Relaxed structures: Ti3RuPd4

One point defect at a time was put into Ti3RuPd4: Ti vacancy (14-fold site); Ti-on-Ru antisite; O interstitial. The perfect cell has 32 atoms. Its lattice was held, and the atoms relaxed.

A neutral Ti vacancy (14-fold site) in Ti3RuPd4 (P4/mmm), 32-atom cell, relaxed in r2SCAN:
{"group": "I4mm", "cell": {"a": 6.363, "c": 23.737}, "sites": [["Pd", "2a", 0, 0, 0.1885], ["Pd", "2a", 0, 0, 0.3049], ["Pd", "2a", 0, 0, 0.6956], ["Pd", "2a", 0, 0, 0.8143], ["Pd", "4b", 0, 0.5, 0.1919], ["Pd", "4b", 0, 0.5, 0.31], ["Pd", "8c", 0.2319, 0.2319, 0.3825], ["Pd", "8c", 0.2426, 0.2426, 0.6202], ["Ru", "8c", 0.2444, 0.2444, 0.9999], ["Ti", "2a", 0, 0, 0.0615], ["Ti", "2a", 0, 0, 0.554], ["Ti", "2a", 0, 0, 0.9323], ["Ti", "4b", 0, 0.5, 0.0627], ["Ti", "4b", 0, 0.5, 0.437], ["Ti", "8c", 0.2498, 0.2498, 0.75]]}

A neutral Ti vacancy (14-fold site) in Ti3RuPd4 (P4/mmm), 32-atom cell, relaxed in PBEsol:
{"group": "I4mm", "cell": {"a": 6.332, "c": 23.487}, "sites": [["Pd", "2a", 0, 0, 0.1879], ["Pd", "2a", 0, 0, 0.3044], ["Pd", "2a", 0, 0, 0.6958], ["Pd", "2a", 0, 0, 0.8151], ["Pd", "4b", 0, 0.5, 0.1918], ["Pd", "4b", 0, 0.5, 0.3104], ["Pd", "8c", 0.2302, 0.2302, 0.3821], ["Pd", "8c", 0.2417, 0.2417, 0.6206], ["Ru", "8c", 0.2444, 0.2444, 0.9998], ["Ti", "2a", 0, 0, 0.0621], ["Ti", "2a", 0, 0, 0.5537], ["Ti", "2a", 0, 0, 0.9324], ["Ti", "4b", 0, 0.5, 0.0628], ["Ti", "4b", 0, 0.5, 0.4365], ["Ti", "8c", 0.2497, 0.2497, 0.7501]]}

A neutral Ti-on-Ru antisite in Ti3RuPd4 (P4/mmm), 32-atom cell, relaxed in r2SCAN:
{"group": "I4/mmm", "cell": {"a": 6.363, "c": 23.737}, "sites": [["Pd", "4e", 0, 0, 0.115], ["Pd", "4e", 0, 0, 0.3759], ["Pd", "8g", 0, 0.5, 0.1208], ["Pd", "16m", 0.2415, 0.2415, 0.1915], ["Ru", "2b", 0, 0, 0.5], ["Ru", "4c", 0, 0.5, 0], ["Ti", "2a", 0, 0, 0], ["Ti", "4d", 0, 0.5, 0.25], ["Ti", "4e", 0, 0, 0.2546], ["Ti", "16m", 0.2442, 0.2442, 0.4357]]}

A neutral Ti-on-Ru antisite in Ti3RuPd4 (P4/mmm), 32-atom cell, relaxed in PBEsol:
{"group": "I4/mmm", "cell": {"a": 6.332, "c": 23.487}, "sites": [["Pd", "4e", 0, 0, 0.1159], ["Pd", "4e", 0, 0, 0.3755], ["Pd", "8g", 0, 0.5, 0.1211], ["Pd", "16m", 0.2415, 0.2415, 0.1914], ["Ru", "2b", 0, 0, 0.5], ["Ru", "4c", 0, 0.5, 0], ["Ti", "2a", 0, 0, 0], ["Ti", "4d", 0, 0.5, 0.25], ["Ti", "4e", 0, 0, 0.2547], ["Ti", "16m", 0.2447, 0.2447, 0.4355]]}

A neutral O interstitial in Ti3RuPd4 (P4/mmm), 32-atom cell, relaxed in r2SCAN:
33
Lattice="0 6.3631 0 -6.3631 0 0 3.1815 3.1815 11.8686" pbc="T T T"
Ti -3.225 0.002 0.007
Ti -0.053 0.002 0.007
Ti -3.237 3.187 0.003
Ti -0.04 3.187 0.003
Pd -4.821 1.563 1.384
Pd -1.639 1.604 1.381
Pd -1.639 4.737 1.398
Pd -4.821 4.786 1.393
Pd -3.259 3.142 3.068
Pd -0.019 3.142 3.068
Pd -3.204 6.359 3.065
Pd -0.074 6.359 3.065
Ti -4.821 4.709 4.332
Ti -1.639 1.628 4.415
Ti -1.639 4.75 4.376
Ti -4.821 1.512 4.45
O -4.821 6.007 5.751
Ru -3.211 3.187 5.941
Ru -0.067 3.187 5.941
Ru -2.957 6.478 5.966
Ru -0.321 6.478 5.966
Ti 1.543 4.805 7.38
Ti -1.639 4.8 7.509
Ti -1.639 7.996 7.524
Ti 1.543 8.014 7.512
Pd -3.271 3.232 8.806
Pd -0.007 3.232 8.806
Pd -3.263 6.372 8.81
Pd -0.015 6.372 8.81
Pd -1.639 4.779 10.481
Pd 1.543 4.795 10.514
Pd -1.639 7.978 10.472
Pd 1.543 7.968 10.49

A neutral O interstitial in Ti3RuPd4 (P4/mmm), 32-atom cell, relaxed in PBEsol:
33
Lattice="0 6.3321 0 -6.3321 0 0 3.166 3.166 11.7437" pbc="T T T"
Ti -3.236 3.17 0.003
Ti -0.026 3.17 0.003
Ti -3.195 6.333 0.008
Ti -0.067 6.333 0.008
Pd -4.797 1.529 1.38
Pd -1.631 1.621 1.368
Pd -1.631 4.69 1.387
Pd -4.797 4.787 1.39
Pd -3.262 3.127 3.027
Pd 0 3.127 3.027
Pd -3.157 6.33 3.026
Pd -0.105 6.33 3.026
Ti -4.797 4.695 4.284
Ti -1.631 4.717 4.335
Ti -4.797 1.487 4.395
Ti -1.631 1.638 4.363
O -4.797 6.026 5.674
Ru -3.2 3.171 5.878
Ru -0.062 3.171 5.878
Ru -2.935 6.444 5.909
Ru -0.327 6.444 5.909
Ti 1.535 4.788 7.298
Ti -1.631 4.76 7.438
Ti 1.535 7.952 7.418
Ti -1.631 7.97 7.458
Pd -3.279 3.213 8.72
Pd 0.017 3.213 8.72
Pd -3.225 6.338 8.726
Pd -0.037 6.338 8.726
Pd -1.631 4.73 10.367
Pd 1.535 4.793 10.398
Pd 1.535 7.905 10.375
Pd -1.631 7.96 10.358
